Relaxed point defects in MgGeN2 (Pna21)

Each is one defect in a periodic cell, named by the atoms that it adds and removes. Nearby atoms may have rearranged, and its site needn't be the most stable one. Unless it was free, the lattice is the bulk crystal's, which may come from another functional.

N in place of one Mg atom (Ge16Mg15N33, charge -1), loosely relaxed in r2SCAN+rVV10:
64
Lattice="-5.4864 -6.5969 5.16 5.4864 -6.5969 5.16 -5.4864 6.5969 5.16" pbc="T T T"
N 0.546 -2.362 2.035
Ge -0.402 -0.834 2.594
N -2.981 -2.576 4.487
N -0.304 -0.782 4.454
N -3.244 -5.686 4.629
N 2.228 -5.644 4.63
N -0.535 -4.228 4.605
N -3.361 0.937 4.632
Mg -5.022 -2.478 4.876
Mg 0.47 -2.504 5.134
Mg -2.262 -0.785 5.113
Mg -5.038 4.119 5.123
Ge -5.065 -5.791 5.165
Ge 0.467 -5.666 5.2
Ge -2.321 -4.133 5.182
Ge 3.195 -4.126 5.163
Ge -5.136 0.867 5.176
Ge -2.34 2.44 5.15
N -5.138 -5.888 7.029
N 0.341 -5.872 7.042
N -2.404 -4.03 7.037
N 3.093 -4.01 7.026
N -2.421 2.57 7.023
N -4.942 -2.367 7.067
N -5.175 0.729 7.051
N -2.194 -7.539 7.181
N 3.279 -7.524 7.23
N 0.521 -2.382 7.214
N -2.212 -0.919 7.176
Ge -5.909 -0.882 7.584
Ge -3.145 -9.073 7.732
N 0.504 -9.001 7.717
Mg -3.206 -5.79 7.706
Mg 2.297 -5.773 7.734
Mg -5.914 -4.084 7.743
Ge -3.173 -2.457 7.703
Mg -3.216 0.813 7.701
Mg -5.976 2.505 7.681
Ge 2.326 -9.054 7.779
Ge -0.41 -7.429 7.771
Mg -0.491 -4.11 7.756
Ge -0.432 -0.838 7.75
N -3.003 -2.523 9.528
N -5.622 -0.721 9.545
N -3.07 -9.187 9.604
N -0.445 -7.231 9.646
N -8.572 -2.587 9.605
N -0.356 -0.725 9.619
N -6.154 -4.442 9.7
N -0.532 -10.889 9.768
N -3.32 -5.639 9.777
N -0.586 -4.195 9.819
N -5.128 -1.733 10.155
Mg -2.349 -7.387 10.283
Ge -5.113 -5.783 10.314
Ge -2.421 -4.077 10.306
Mg -7.737 -0.868 10.284
Mg -2.332 -0.825 10.32
N -5.142 -5.91 12.192
N -2.44 -3.995 12.18
N -2.246 -7.532 12.365
Mg -5.952 -4.131 12.811
Ge -3.17 -9.083 12.901
Mg -3.219 -5.767 12.863

N in place of one Mg atom (Ge16Mg15N33, charge -3), loosely relaxed in r2SCAN+rVV10:
64
Lattice="-5.4864 -6.5969 5.16 5.4864 -6.5969 5.16 -5.4864 6.5969 5.16" pbc="T T T"
N 0.519 -2.372 2.034
Ge -0.409 -0.837 2.59
N -2.941 -2.584 4.5
N -0.296 -0.762 4.451
N -3.258 -5.696 4.63
N 2.254 -5.648 4.581
N -0.512 -4.169 4.578
N -3.297 0.945 4.659
Mg -5.01 -2.435 4.819
Ge 0.473 -5.645 5.136
Mg -2.25 -0.789 5.114
Ge -5.114 0.798 5.129
Ge -2.301 2.489 5.148
Mg -5.054 4.107 5.119
Ge -5.06 -5.778 5.171
Ge -2.294 -4.155 5.171
Ge 3.194 -4.143 5.171
Mg 0.469 -2.483 5.151
N -5.156 -5.879 7.036
N 0.378 -5.8 6.983
N -2.391 -4.047 7.026
N 3.094 -4.027 7.036
N -5.158 0.704 7.027
N -2.417 2.59 7.025
N -4.922 -2.366 7.09
N 3.271 -7.535 7.228
N 0.522 -2.377 7.223
N -2.198 -0.929 7.175
N -2.319 -7.5 7.315
Ge -0.367 -7.544 7.311
Mg -3.224 -5.767 7.743
Mg -5.915 -4.073 7.723
Ge -3.152 -2.476 7.723
Ge -5.868 -0.872 7.711
Mg -3.214 0.808 7.657
Mg -5.949 2.476 7.661
Ge -3.171 -9.062 7.759
N 0.551 -9.083 7.792
Ge 2.349 -9.095 7.788
Mg 2.268 -5.781 7.753
Mg -0.481 -4.131 7.766
Ge -0.427 -0.842 7.764
N -0.372 -7.235 9.483
N -2.9 -2.558 9.519
N -3.09 -9.215 9.631
N -8.617 -2.596 9.587
N -0.359 -0.715 9.631
N -5.884 -0.504 9.564
N -6.104 -4.406 9.698
N -0.531 -10.876 9.788
N -3.299 -5.646 9.81
N -0.544 -4.226 9.831
Mg -2.244 -7.404 10.167
Ge -5.091 -5.768 10.321
Ge -2.37 -4.095 10.311
Mg -2.355 -0.833 10.307
Mg -7.724 -0.916 10.37
N -5.743 -1.568 10.618
N -5.133 -5.916 12.201
N -2.395 -4.028 12.188
N -2.191 -7.566 12.31
Mg -5.953 -4.146 12.819
Ge -3.152 -9.071 12.889
Mg -3.175 -5.813 12.854

N in place of one Mg atom (Ge16Mg15N33, charge +4, atomic moments summing to 0.7 μB), loosely relaxed in r2SCAN+rVV10:
64
Lattice="-5.4864 -6.5969 5.16 5.4864 -6.5969 5.16 -5.4864 6.5969 5.16" pbc="T T T"
N 0.529 -2.381 2.084
Ge -0.393 -0.827 2.567
N -3.135 -2.578 4.385
N -0.402 -0.728 4.439
N 2.206 -5.609 4.605
N -0.59 -4.308 4.611
N -3.261 -5.683 4.685
N -3.35 0.938 4.651
Ge 3.179 -4.078 5.149
Mg -5.059 -2.502 5.084
Mg 0.451 -2.503 5.094
Mg -2.336 -0.809 5.143
Ge -5.074 -5.775 5.154
Ge 0.494 -5.65 5.245
Ge -2.379 -4.129 5.175
Ge -5.135 0.83 5.152
Ge -2.433 2.471 5.189
Mg -5.03 4.122 5.164
N -5.169 -5.881 7.012
N 3.086 -4.011 7.009
N -5.167 0.669 7.042
N -2.384 2.616 7.035
N 0.35 -5.802 7.067
N -2.435 -3.96 7.074
N -4.978 -2.412 7.137
N -2.229 -7.523 7.157
N 3.297 -7.505 7.161
N 0.54 -2.359 7.172
N -7.658 -0.935 7.329
N -2.23 -0.925 7.275
Ge 2.466 -9.044 7.699
Ge -0.501 -7.291 7.682
Mg -3.237 -5.766 7.665
Mg 2.307 -5.759 7.739
Mg -5.962 -4.131 7.667
Mg -0.493 -4.043 7.745
Ge -3.236 -2.413 7.668
Ge -5.854 -0.913 7.688
Ge -0.399 -0.855 7.749
Mg -3.214 0.853 7.693
Mg -5.942 2.452 7.696
Ge -3.161 -9.048 7.758
N -0.348 -7.339 9.53
N -3.081 -9.143 9.616
N -8.588 -2.592 9.604
N -0.328 -0.734 9.603
N -0.524 -10.837 9.725
N -6.168 -4.473 9.701
N -3.314 -5.648 9.763
N -0.644 -4.192 9.825
N -3.516 -2.438 9.78
N -5.473 -1.009 9.79
Mg -2.285 -7.41 10.324
Mg -7.756 -0.872 10.265
Mg -2.223 -0.676 10.271
Ge -5.067 -5.861 10.358
Ge -2.414 -4.191 10.409
N -4.622 -1.904 10.428
N -4.797 -2.122 11.774
N -5.125 -5.906 12.2
N -2.436 -4.05 12.231
Mg -5.969 -4.187 12.822
Ge -3.17 -9.094 12.905
Mg -3.212 -5.808 12.948

N in place of one Mg atom (Ge16Mg15N33, charge -2, atomic moments summing to 0.7 μB), loosely relaxed in r2SCAN+rVV10:
64
Lattice="-5.4864 -6.5969 5.16 5.4864 -6.5969 5.16 -5.4864 6.5969 5.16" pbc="T T T"
N 0.529 -2.375 2.042
Ge -0.4 -0.833 2.585
N -0.299 -0.756 4.444
N -2.938 -2.579 4.491
N -3.252 -5.675 4.613
N 2.27 -5.636 4.579
N -0.509 -4.203 4.588
N -3.304 0.934 4.665
Mg -4.995 -2.444 4.825
Mg 0.468 -2.484 5.131
Mg -2.244 -0.792 5.129
Ge -5.116 0.801 5.138
Ge -2.308 2.481 5.143
Mg -5.069 4.091 5.128
Ge -5.057 -5.769 5.161
Ge 0.51 -5.636 5.163
Ge -2.294 -4.144 5.179
Ge 3.207 -4.126 5.162
N -5.139 -5.881 7.026
N 0.389 -5.837 6.998
N -2.383 -4.043 7.036
N 3.099 -4.027 7.026
N -5.159 0.686 7.04
N -2.408 2.593 7.019
N -4.916 -2.377 7.077
N 3.288 -7.529 7.209
N 0.523 -2.384 7.204
N -2.194 -0.936 7.193
N -2.302 -7.504 7.278
Ge -0.392 -7.506 7.456
N 0.569 -9.057 7.709
Mg -5.911 -4.083 7.716
Ge -3.152 -2.477 7.738
Ge -5.87 -0.901 7.683
Mg -3.2 0.811 7.652
Mg -5.946 2.468 7.668
Ge -3.163 -9.069 7.756
Ge 2.372 -9.081 7.78
Mg -3.218 -5.766 7.751
Mg 2.297 -5.785 7.757
Mg -0.468 -4.135 7.761
Ge -0.414 -0.845 7.753
N -0.388 -7.246 9.501
N -3.08 -9.199 9.626
N -8.643 -2.616 9.583
N -2.975 -2.548 9.555
N -0.329 -0.719 9.62
N -5.752 -0.59 9.594
N -6.099 -4.38 9.702
N -0.518 -10.867 9.771
N -3.299 -5.648 9.815
N -0.558 -4.235 9.827
Mg -2.263 -7.4 10.215
Ge -5.097 -5.763 10.313
Ge -2.382 -4.088 10.315
Mg -7.865 -0.887 10.34
Mg -2.309 -0.822 10.285
N -5.942 -1.528 10.586
N -5.136 -5.914 12.19
N -2.39 -4.02 12.189
N -2.198 -7.563 12.352
Mg -3.186 -5.793 12.839
Mg -5.941 -4.138 12.806
Ge -3.163 -9.087 12.889

N in place of one Ge atom (Ge15Mg16N33, charge -1), loosely relaxed in r2SCAN+rVV10:
64
Lattice="-5.4864 -6.5969 5.16 5.4864 -6.5969 5.16 -5.4864 6.5969 5.16" pbc="T T T"
N 0.52 -2.435 2.017
Ge -0.466 -0.942 2.537
N -3.053 -2.581 4.438
N -0.359 -0.687 4.397
N -3.005 -5.74 4.619
N 2.186 -5.634 4.625
N -3.279 0.934 4.634
N -0.478 -4.167 4.678
Ge -2.322 -4.172 5.135
Ge 3.103 -4.057 5.139
Mg -5.004 -2.483 5.109
Mg -2.28 -0.809 5.138
Ge -2.304 2.463 5.136
Mg -5.009 4.071 5.122
Ge 0.397 -5.753 5.153
Mg 0.413 -2.417 5.202
Ge -5.077 0.837 5.158
N -5.244 -6.11 5.295
N -5.248 -6.079 6.69
N 0.309 -5.894 7.023
N -2.409 -3.986 7.02
N 2.994 -4.019 7.031
N -5.149 0.722 7.026
N -2.381 2.577 7.008
N 0.522 -8.979 7.167
N -2.216 -7.571 7.219
N 3.224 -7.556 7.212
N -4.911 -2.343 7.19
N 0.514 -2.287 7.328
N -2.159 -0.892 7.272
Mg -5.95 -4.149 7.407
Mg -3.243 -5.796 7.479
Ge 2.301 -9.103 7.734
Ge -0.418 -7.451 7.738
Mg 2.247 -5.789 7.712
Mg -0.474 -4.108 7.683
Ge -3.129 -2.45 7.75
Ge -5.89 -0.835 7.73
Mg -3.213 0.842 7.715
Ge -3.176 -9.092 7.75
Ge -0.373 -0.715 7.836
Mg -5.974 2.455 7.751
N -3.219 -9.126 9.608
N -0.325 -7.301 9.601
N -6.025 -4.259 9.638
N -8.555 -2.58 9.621
N -3.045 -2.566 9.614
N -5.759 -0.744 9.592
N -3.304 -5.649 9.663
N -0.67 -10.609 9.814
N -0.542 -4.242 9.763
N -0.314 -0.633 9.844
Mg -2.289 -7.41 10.222
Mg -5.013 -2.528 10.235
Ge -5.072 -5.746 10.276
Ge -2.338 -4.148 10.29
Mg -7.696 -0.849 10.297
Mg -2.348 -0.776 10.32
N -5.121 -5.827 12.171
N -2.411 -4.037 12.159
N -2.193 -7.543 12.321
Ge -3.141 -9.048 12.92
Mg -3.189 -5.788 12.948
Mg -5.95 -4.109 12.987

N in place of one Ge atom (Ge15Mg16N33, charge -3), loosely relaxed in r2SCAN+rVV10:
64
Lattice="-5.4864 -6.5969 5.16 5.4864 -6.5969 5.16 -5.4864 6.5969 5.16" pbc="T T T"
N 0.518 -2.354 1.993
Ge -0.444 -0.871 2.673
N -3.101 -2.621 4.434
N -0.406 -4.161 4.617
N -0.467 -0.867 4.556
N -3.294 0.94 4.597
N 2.174 -5.658 4.658
N -2.776 -5.763 4.777
Ge 3.116 -4.1 5.141
Mg -5.046 -2.601 5.093
Mg -2.374 -0.841 5.136
Mg -5.062 4.274 5.075
Ge 0.375 -5.765 5.159
Ge -2.232 -4.133 5.153
Mg 0.48 -2.475 5.213
Ge -5.076 0.844 5.167
Ge -2.348 2.472 5.166
N 0.305 -5.902 7.042
N 3.011 -4.005 7.028
N -2.35 -3.941 7.027
N -5.169 0.712 7.032
N -2.453 2.553 7.034
N 0.53 -8.99 7.214
N -2.179 -7.614 7.206
N 3.262 -7.559 7.186
N -4.96 -2.369 7.178
N -2.295 -0.904 7.185
Mg -3.231 -5.795 7.325
N 0.509 -2.374 7.265
Mg -5.994 -4.109 7.623
Ge -0.444 -0.754 7.569
Ge 2.323 -9.096 7.735
N -5.157 -5.858 7.748
Mg 2.278 -5.797 7.674
Ge -3.163 -2.46 7.748
Ge -5.915 -0.845 7.738
Mg -3.245 0.819 7.749
Mg -5.971 2.485 7.696
Ge -3.186 -9.081 7.753
Ge -0.417 -7.467 7.768
Mg -0.468 -4.122 7.753
N -0.36 -0.479 9.461
N -3.14 -9.124 9.62
N -0.318 -7.328 9.637
N -8.607 -2.578 9.626
N -3.02 -2.564 9.626
N -5.697 -0.781 9.59
N -0.677 -10.788 9.707
N -3.193 -5.655 9.669
N -0.513 -4.194 9.832
N -6.071 -4.147 9.774
Ge -5.08 -5.787 9.945
Mg -2.296 -7.372 10.292
Ge -2.338 -4.171 10.331
Mg -4.962 -2.526 10.302
Mg -7.629 -0.923 10.303
Mg -2.237 -0.75 10.278
N -5.131 -5.886 11.938
N -2.446 -4.068 12.212
N -2.238 -7.517 12.39
Ge -3.177 -9.05 12.921
Mg -5.944 -4.221 12.852
Mg -3.391 -5.78 13.152
N -5.178 -5.86 14.878

N in place of one Ge atom (Ge15Mg16N33, charge -5), loosely relaxed in r2SCAN+rVV10:
64
Lattice="-5.4864 -6.5969 5.16 5.4864 -6.5969 5.16 -5.4864 6.5969 5.16" pbc="T T T"
N 0.517 -2.438 1.998
Ge -0.372 -0.775 2.407
N -0.419 -0.686 4.337
N -3.137 -2.682 4.462
N 2.1 -2.538 4.457
N 2.157 -5.666 4.637
N -3.291 0.912 4.571
N -0.572 -4.206 4.749
Mg -2.345 -0.877 5.046
Ge 3.077 -4.051 5.072
Mg 0.266 -2.437 5.147
Ge -2.353 2.441 5.112
Mg -5.03 4.14 5.092
Ge 0.347 -5.736 5.175
Ge -2.648 -4.373 5.247
Ge -5.077 0.813 5.159
Mg -5.046 -2.848 5.285
N -4.745 -4.789 6.206
N 3.06 -4.037 6.992
N -5.157 0.77 7.04
N -2.474 2.542 6.952
N 0.567 -8.994 7.102
N 0.329 -5.944 7.059
N -2.264 -3.978 7.107
N -2.216 -0.929 7.121
N 3.225 -7.575 7.215
N 0.571 -2.328 7.172
N -2.177 -7.597 7.257
N -4.967 -5.718 7.276
N -4.927 -2.262 7.294
Mg 2.289 -5.813 7.648
Mg -0.364 -4.098 7.648
Mg -3.071 -5.761 7.736
Mg -5.937 -4.043 7.659
Ge -3.119 -2.466 7.735
Mg -3.204 0.795 7.721
Ge -3.194 -9.122 7.772
Ge 2.313 -9.128 7.757
Ge -0.368 -7.532 7.789
Ge -5.903 -0.777 7.774
Ge -0.422 -0.82 7.822
Mg -6.011 2.474 7.844
N -0.941 -10.244 9.368
N -8.305 0.736 9.476
N -0.261 -7.364 9.648
N -8.559 -2.61 9.56
N -3.082 -2.606 9.606
N -0.452 -0.866 9.59
N -5.772 -0.751 9.637
N -0.502 -4.26 9.737
N -3.217 -5.704 9.822
N -6.033 -4.217 9.777
Mg -2.233 -7.55 10.193
Ge -5.077 -5.799 10.224
Mg -4.992 -2.5 10.225
Ge -2.289 -4.131 10.294
Mg -7.746 -0.881 10.312
Mg -2.263 -0.798 10.293
N -5.162 -5.909 12.098
N -2.386 -4.027 12.146
N -2.15 -7.598 12.252
Ge -3.143 -9.061 12.849
Mg -3.208 -5.84 12.764
Mg -5.973 -4.143 12.755

N in place of one Ge atom (Ge15Mg16N33, charge -2, atomic moments summing to 0.7 μB), loosely relaxed in r2SCAN+rVV10:
64
Lattice="-5.4864 -6.5969 5.16 5.4864 -6.5969 5.16 -5.4864 6.5969 5.16" pbc="T T T"
N 0.543 -2.37 2.001
Ge -0.423 -0.866 2.644
N -3.094 -2.628 4.44
N -0.418 -0.867 4.526
N 2.146 -5.68 4.647
N -0.433 -4.183 4.626
N -3.283 0.93 4.623
N -2.968 -5.75 4.85
Mg -5.021 -2.599 5.11
Mg -2.336 -0.854 5.127
Mg -5.041 4.306 5.077
Ge 0.359 -5.774 5.175
Ge -2.257 -4.154 5.166
Ge 3.079 -4.175 5.189
Mg 0.499 -2.495 5.217
Ge -5.072 0.838 5.178
Ge -2.336 2.46 5.18
N 3.013 -4.008 7.049
N -2.334 -3.942 7.037
N -5.166 0.706 7.04
N 0.32 -5.907 7.055
N -2.414 2.536 7.059
N 0.53 -9.002 7.236
N -2.174 -7.618 7.219
N 3.267 -7.578 7.189
N -4.954 -2.374 7.192
N -2.268 -0.912 7.187
Mg -3.238 -5.793 7.302
N 0.504 -2.356 7.316
N -5.181 -5.861 7.584
Ge -0.436 -0.74 7.567
Ge 2.334 -9.107 7.742
Mg 2.291 -5.814 7.708
Mg -5.988 -4.11 7.673
Ge -5.908 -0.847 7.746
Mg -3.245 0.802 7.735
Mg -5.964 2.484 7.692
Ge -3.161 -9.094 7.759
Ge -0.414 -7.469 7.777
Mg -0.465 -4.129 7.772
Ge -3.148 -2.469 7.752
N -0.441 -0.252 9.442
N -3.062 -9.177 9.64
N -0.313 -7.342 9.648
N -3.195 -5.656 9.638
N -8.59 -2.583 9.642
N -3.006 -2.556 9.631
N -5.738 -0.774 9.605
N -0.615 -10.962 9.838
N -6.051 -4.172 9.792
N -0.504 -4.189 9.849
Ge -5.054 -5.803 9.972
Mg -2.292 -7.369 10.296
Ge -2.336 -4.176 10.326
Mg -4.963 -2.515 10.303
Mg -7.666 -0.89 10.311
Mg -2.268 -0.745 10.293
N -5.085 -5.919 11.906
N -2.444 -4.081 12.211
N -2.232 -7.517 12.4
Mg -5.901 -4.228 12.753
Ge -3.168 -9.044 12.941
Mg -3.363 -5.777 13.138
N -5.443 -5.505 14.485

N in place of one Ge atom (Ge15Mg16N33, charge -4, atomic moments summing to 0.7 μB), loosely relaxed in r2SCAN+rVV10:
64
Lattice="-5.4864 -6.5969 5.16 5.4864 -6.5969 5.16 -5.4864 6.5969 5.16" pbc="T T T"
N 0.567 -2.401 2.04
Ge -0.412 -0.88 2.548
N -3.055 -2.625 4.428
N -0.395 -0.714 4.425
N -3.274 0.93 4.529
N -0.472 -4.221 4.615
N -3.083 -5.73 4.741
N 2.226 -5.677 4.669
Ge -2.289 -4.201 5.14
Ge 3.277 -4.117 5.135
Mg 0.362 -2.463 5.142
Mg -2.328 -0.826 5.078
Ge -5.043 0.804 5.148
Ge -2.358 2.456 5.105
Mg -4.99 4.134 5.122
Ge 0.428 -5.76 5.169
Mg -4.993 -2.818 5.21
N -5.7 -5.124 6.073
N -2.495 2.524 6.939
N 0.311 -5.912 7.044
N -2.35 -3.965 7.03
N 3.068 -3.98 7.04
N -5.109 0.719 7.024
N 0.61 -8.941 7.077
N -2.225 -0.914 7.138
N 3.274 -7.579 7.201
N -5.198 -5.842 7.164
N 0.531 -2.381 7.158
N -2.164 -7.62 7.251
N -4.93 -2.335 7.27
Mg -3.196 -5.794 7.451
Mg 2.3 -5.79 7.599
Ge 2.338 -9.116 7.722
Mg -0.434 -4.111 7.722
Ge -3.113 -2.441 7.748
Ge -5.902 -0.806 7.73
Mg -5.935 2.468 7.699
Ge -3.109 -9.146 7.846
Ge -0.372 -7.521 7.792
Mg -5.971 -4.034 7.771
Ge -0.415 -0.852 7.793
Mg -3.177 0.803 7.757
N -0.89 -10.146 9.241
N -8.541 -2.581 9.562
N -3.044 -2.592 9.614
N -0.349 -0.88 9.551
N -5.794 -0.716 9.594
N -3.289 -9.177 9.682
N -0.25 -7.363 9.653
N -3.249 -5.689 9.672
N -0.508 -4.261 9.8
N -6.005 -4.221 9.843
Mg -2.25 -7.497 10.213
Mg -4.969 -2.457 10.214
Ge -5.036 -5.809 10.27
Ge -2.322 -4.172 10.295
Mg -7.745 -0.85 10.32
Mg -2.14 -0.762 10.291
N -5.122 -5.925 12.128
N -2.408 -4.085 12.176
N -2.205 -7.504 12.328
Mg -5.96 -4.12 12.639
Ge -3.18 -9.037 12.849
Mg -3.287 -5.809 13.063

Mg in place of one N atom (Ge16Mg17N31, charge +1), loosely relaxed in r2SCAN+rVV10:
64
Lattice="-5.4864 -6.5969 5.16 5.4864 -6.5969 5.16 -5.4864 6.5969 5.16" pbc="T T T"
N 0.474 -2.423 2.031
Ge -0.376 -0.779 2.667
N -3.161 -2.607 4.471
N -3.319 -5.674 4.628
N 2.14 -5.668 4.627
N -0.453 -0.779 4.572
N -3.332 0.911 4.599
N -0.576 -4.227 4.715
Ge 3.068 -4.1 5.088
Mg -5.121 -2.458 5.097
Mg 0.414 -2.467 5.101
Ge -2.377 2.445 5.114
Mg -5.107 4.148 5.104
Ge 0.362 -5.787 5.168
Ge -5.214 -5.545 5.157
Ge -2.395 -4.159 5.168
Mg -2.358 -0.844 5.156
Ge -5.095 0.838 5.158
N 3.01 -4.03 6.974
N -5.174 0.713 7.012
N -2.446 2.585 6.97
N 0.58 -9.013 7.105
N 0.218 -5.895 7.061
N -2.466 -4.15 7.087
N -2.26 -7.484 7.199
N 3.276 -7.534 7.229
Mg -3.782 -5.913 7.195
N -4.974 -2.383 7.198
N 0.572 -2.246 7.166
N -2.24 -0.982 7.226
Mg -0.367 -3.931 7.471
Ge -0.386 -7.58 7.641
Mg -6.023 -4.144 7.601
Ge -3.226 -9.079 7.699
Mg 2.234 -5.809 7.682
Ge -5.907 -0.837 7.736
Ge -0.433 -0.766 7.744
Mg -3.222 0.804 7.7
Ge 2.362 -9.066 7.759
Ge -3.178 -2.512 7.76
Mg -5.963 2.461 7.766
Mg -1.694 -5.705 8.459
N -0.486 -7.255 9.531
N -0.692 -10.684 9.575
N -3.186 -9.166 9.561
N -8.629 -2.608 9.592
N -3.109 -2.563 9.625
N -5.863 -0.726 9.603
N -0.363 -0.619 9.606
N -3.315 -5.661 9.718
N -6.068 -4.278 9.694
N -0.641 -4.284 9.653
Mg -5.065 -2.52 10.184
Mg -7.817 -0.835 10.22
Ge -5.134 -5.816 10.284
Mg -2.288 -0.791 10.303
Mg -2.409 -7.487 10.358
Ge -2.412 -4.087 10.381
N -5.16 -5.846 12.148
N -2.405 -4.04 12.224
N -2.211 -7.535 12.387
Mg -5.992 -4.107 12.741
Ge -3.16 -9.062 12.897
Mg -3.253 -5.793 12.89

Mg in place of one N atom (Ge16Mg17N31, charge +3), loosely relaxed in r2SCAN+rVV10:
64
Lattice="-5.4864 -6.5969 5.16 5.4864 -6.5969 5.16 -5.4864 6.5969 5.16" pbc="T T T"
N 0.61 -2.415 2.005
N -2.14 -0.808 2.061
Ge -0.287 -0.925 2.505
Mg -1.373 1.087 3.311
N -3.004 -2.502 4.418
N -0.355 -0.587 4.386
N -3.188 1.023 4.507
N -3.249 -5.611 4.616
N -0.545 -4.152 4.578
N 2.213 -5.608 4.703
Ge 0.366 -5.69 5.083
Ge -2.329 -4.066 5.135
Mg 0.466 -2.407 5.112
Ge -5.011 0.91 5.103
Mg -4.985 4.151 5.079
Ge -5.019 -5.751 5.167
Ge 3.164 -4.078 5.2
Mg -2.278 -0.782 5.187
Ge -2.303 2.583 5.224
N 0.123 -5.786 6.93
N -2.515 -3.933 7.007
N -5.063 0.73 6.976
N -5.173 -5.826 7.06
N 3.199 -4.04 7.103
N -2.334 2.595 7.073
N -2.246 -7.518 7.19
Mg -5.647 -3.752 7.157
N 0.593 -2.335 7.203
N -7.6 -0.974 7.189
N -2.168 -0.87 7.235
N 0.558 -8.899 7.307
Mg 1.999 -5.758 7.442
Ge 2.418 -8.985 7.712
Ge -0.477 -7.349 7.698
Mg -3.195 -5.748 7.72
Mg -0.537 -4.01 7.686
Ge -5.798 -0.817 7.707
Mg -5.926 2.482 7.663
Ge -3.102 -9.06 7.769
Ge -3.156 -2.362 7.769
Ge -0.348 -0.804 7.753
Mg -3.166 0.86 7.76
N -3.053 -9.138 9.637
N -0.325 -7.194 9.556
N -8.531 -2.513 9.632
N -3.075 -2.528 9.623
N -5.776 -0.691 9.566
N -0.311 -0.664 9.617
Mg 0.512 -8.972 9.75
N -5.979 -4.187 9.747
N -3.211 -5.623 9.796
N -0.497 -4.169 9.758
N -0.468 -10.734 9.944
Mg -2.227 -7.371 10.288
Ge -2.286 -4.081 10.305
Mg -5.004 -2.443 10.341
Mg -7.73 -0.756 10.266
Mg -2.245 -0.763 10.269
Ge -4.967 -5.709 10.359
N -5.077 -5.861 12.207
N -2.374 -3.949 12.165
Ge -3.098 -9.063 12.933
Mg -3.116 -5.758 12.855
Mg -5.892 -4.124 12.895

Mg in place of one N atom (Ge16Mg17N31, charge +5), loosely relaxed in r2SCAN+rVV10:
64
Lattice="-5.4864 -6.5969 5.16 5.4864 -6.5969 5.16 -5.4864 6.5969 5.16" pbc="T T T"
N 0.622 -2.412 1.988
N -2.132 -0.808 2.079
Ge -0.274 -0.94 2.513
Mg -1.403 1.037 3.329
N -3.005 -2.51 4.419
N -0.352 -0.586 4.388
N -3.193 1.018 4.515
N -3.243 -5.618 4.612
N -0.535 -4.159 4.584
N 2.22 -5.622 4.701
Ge 0.393 -5.676 5.098
Ge -2.325 -4.074 5.097
Mg 0.469 -2.397 5.111
Ge -5.01 0.908 5.066
Mg -4.986 4.152 5.075
Ge -5.012 -5.758 5.175
Ge 3.154 -4.078 5.203
Mg -2.279 -0.795 5.171
Ge -2.302 2.586 5.212
N 0.125 -5.818 6.923
N -2.552 -3.954 6.992
N -5.051 0.745 6.964
N -5.164 -5.859 7.059
N 3.174 -4.046 7.104
Mg -5.701 -3.875 7.15
N -2.338 2.584 7.058
N -2.244 -7.527 7.219
N 0.581 -2.336 7.201
N -2.127 -0.854 7.218
N 0.564 -8.908 7.298
Mg 1.999 -5.783 7.445
Ge 2.424 -8.979 7.711
Ge -0.478 -7.37 7.702
Mg -3.205 -5.776 7.737
Mg -0.47 -4.058 7.674
Ge -0.29 -0.77 7.747
Mg -5.908 2.541 7.67
Ge -3.103 -9.078 7.765
Ge -6.071 -0.486 7.788
Mg -3.152 0.855 7.769
Ge -2.773 -2.403 7.87
N -3.063 -9.155 9.629
N -0.319 -7.207 9.564
N -8.531 -2.505 9.629
N -3.053 -2.52 9.646
N -5.799 -0.685 9.562
N -0.303 -0.657 9.601
Mg 0.51 -8.992 9.684
N -5.98 -4.178 9.687
N -0.503 -4.171 9.747
N -3.213 -5.617 9.798
N -0.462 -10.731 9.985
Mg -2.244 -7.382 10.229
Ge -4.974 -5.695 10.337
Ge -2.272 -4.116 10.334
Mg -5.016 -2.455 10.333
Mg -7.77 -0.763 10.326
Mg -2.216 -0.734 10.315
N -5.104 -5.819 12.182
N -2.356 -3.944 12.178
N -2.189 -7.561 12.298
Mg -3.196 -5.699 12.848
Ge -3.125 -9.09 12.946
Mg -5.918 -4.113 12.898

Mg in place of one N atom (Ge16Mg17N31, charge -1), loosely relaxed in r2SCAN+rVV10:
64
Lattice="-5.4864 -6.5969 5.16 5.4864 -6.5969 5.16 -5.4864 6.5969 5.16" pbc="T T T"
N 0.535 -2.369 2.051
N -2.174 -0.901 2.053
Ge -0.37 -0.801 2.543
N -0.21 -0.698 4.393
N -3.092 -2.482 4.516
N -0.562 -4.178 4.631
N -3.232 0.92 4.62
N -3.321 -5.574 4.666
N 2.148 -5.642 4.661
Ge -5.116 -5.737 5.145
Mg 0.491 -2.478 5.114
Mg -2.076 -0.752 5.054
Ge -5.048 0.869 5.15
Ge -2.321 2.496 5.111
Ge 0.359 -5.713 5.214
Ge 3.133 -4.126 5.157
Mg -5.028 4.128 5.15
Ge -2.345 -4.072 5.255
Mg -4.284 -1.38 6.259
N -5.174 -5.808 7.013
N 3.114 -3.958 7.022
N -5.095 0.535 7.017
N -2.488 2.58 6.976
N 0.43 -5.854 7.085
N -2.224 -4.128 7.109
N -2.21 -7.528 7.212
N 0.494 -2.38 7.189
N -2.277 -1 7.179
N 0.539 -8.991 7.332
Mg -5.797 -3.789 7.542
Ge -3.153 -9.054 7.742
Ge -0.406 -7.366 7.723
Mg -3.203 -5.787 7.714
Mg 2.366 -5.741 7.699
Ge -0.466 -0.856 7.717
Mg -5.897 2.386 7.727
Ge 2.408 -9.038 7.768
Mg -0.376 -4.123 7.78
Mg -3.185 0.809 7.774
Ge -3.231 -2.74 7.927
Ge -6.101 -1.08 7.887
N -0.715 -11.048 9.512
Mg 0.287 -9.335 9.646
N -3.05 -9.152 9.607
N -0.282 -7.307 9.606
N -8.6 -2.575 9.596
N -0.313 -0.733 9.591
N -3.209 -5.648 9.803
N -5.979 -4.179 9.778
N -2.959 -2.584 9.805
N -5.915 -0.647 9.766
N -0.494 -4.217 9.856
Ge -5.014 -5.731 10.276
Mg -4.985 -2.408 10.286
Mg -7.849 -0.769 10.297
Mg -2.254 -0.767 10.287
Mg -2.216 -7.418 10.383
Ge -2.277 -4.148 10.437
N -5.192 -5.914 12.125
N -2.371 -4.043 12.298
N -2.415 -7.414 12.447
Mg -6.039 -4.187 12.637
Ge -3.203 -9.026 12.888
Mg -3.312 -5.722 12.939
